Relaxed crystal structures

BiMgNi2O6 (R3), relaxed in r2SCAN+rVV10:
{"group": "R3", "cell": {"a": 5.157, "c": 13.708}, "sites": [["Bi", "3a", 0, 0, 0], ["Mg", "3a", 0, 0, 0.4996], ["Ni", "3a", 0, 0, 0.2051], ["Ni", "3a", 0, 0, 0.7072], ["O", "9b", 0.0442, 0.6908, 0.7769], ["O", "9b", 0.0534, 0.3564, 0.2761]]}

MgNi2O3 (Immm), relaxed in r2SCAN+rVV10:
{"group": "Immm", "cell": {"a": 2.956, "b": 4.163, "c": 8.791}, "sites": [["Mg", "2a", 0, 0, 0], ["Ni", "4i", 0, 0, 0.3327], ["O", "2d", 0.5, 0, 0.5], ["O", "4j", 0.5, 0, 0.1664]]}

MgNi2SbO6 (R3), relaxed in r2SCAN+rVV10:
{"group": "R3", "cell": {"a": 5.051, "c": 13.789}, "sites": [["Mg", "3a", 0, 0, 0], ["Ni", "3a", 0, 0, 0.2015], ["Ni", "3a", 0, 0, 0.709], ["Sb", "3a", 0, 0, 0.5091], ["O", "9b", 0.0042, 0.3063, 0.1096], ["O", "9b", 0.0402, 0.6853, 0.271]]}

MgMn2O4 (I41/amd), relaxed in r2SCAN+rVV10:
{"group": "I4_1/amd", "origin": 2, "cell": {"a": 5.694, "c": 9.287}, "sites": [["Mg", "4a", 0, 0.75, 0.125], ["Mn", "8d", 0, 0, 0.5], ["O", "16h", 0, 0.0243, 0.2541]]}

MgMn2O4 (I41/amd), relaxed in revTPSS:
{"group": "I4_1/amd", "origin": 2, "cell": {"a": 5.716, "c": 9.362}, "sites": [["Mg", "4a", 0, 0.75, 0.125], ["Mn", "8d", 0, 0, 0.5], ["O", "16h", 0, 0.0243, 0.2541]]}

Cu2Mg3(AsO4)3 (C2/c), relaxed in r2SCAN+rVV10:
{"group": "C2/c", "cell": {"a": 11.876, "b": 12.838, "c": 6.681, "beta": 112.79}, "sites": [["Cu", "4a", 0, 0, 0], ["Cu", "4e", 0, 0.4977, 0.25], ["Mg", "4e", 0, 0.742, 0.25], ["Mg", "8f", 0.2127, 0.1573, 0.6195], ["As", "4e", 0, 0.2886, 0.25], ["As", "8f", 0.2322, 0.1177, 0.1232], ["O", "8f", 0.0361, 0.219, 0.4787], ["O", "8f", 0.1075, 0.3819, 0.2661], ["O", "8f", 0.1152, 0.3909, 0.8151], ["O", "8f", 0.1619, 0.1731, 0.8785], ["O", "8f", 0.1697, 0.0025, 0.612], ["O", "8f", 0.2148, 0.1894, 0.3195]]}

Mg2NiO3 (Immm), relaxed in r2SCAN+rVV10:
{"group": "Immm", "cell": {"a": 2.962, "b": 4.178, "c": 8.838}, "sites": [["Ni", "2a", 0, 0, 0], ["Mg", "4i", 0, 0, 0.335], ["O", "2d", 0.5, 0, 0.5], ["O", "4j", 0.5, 0, 0.1678]]}
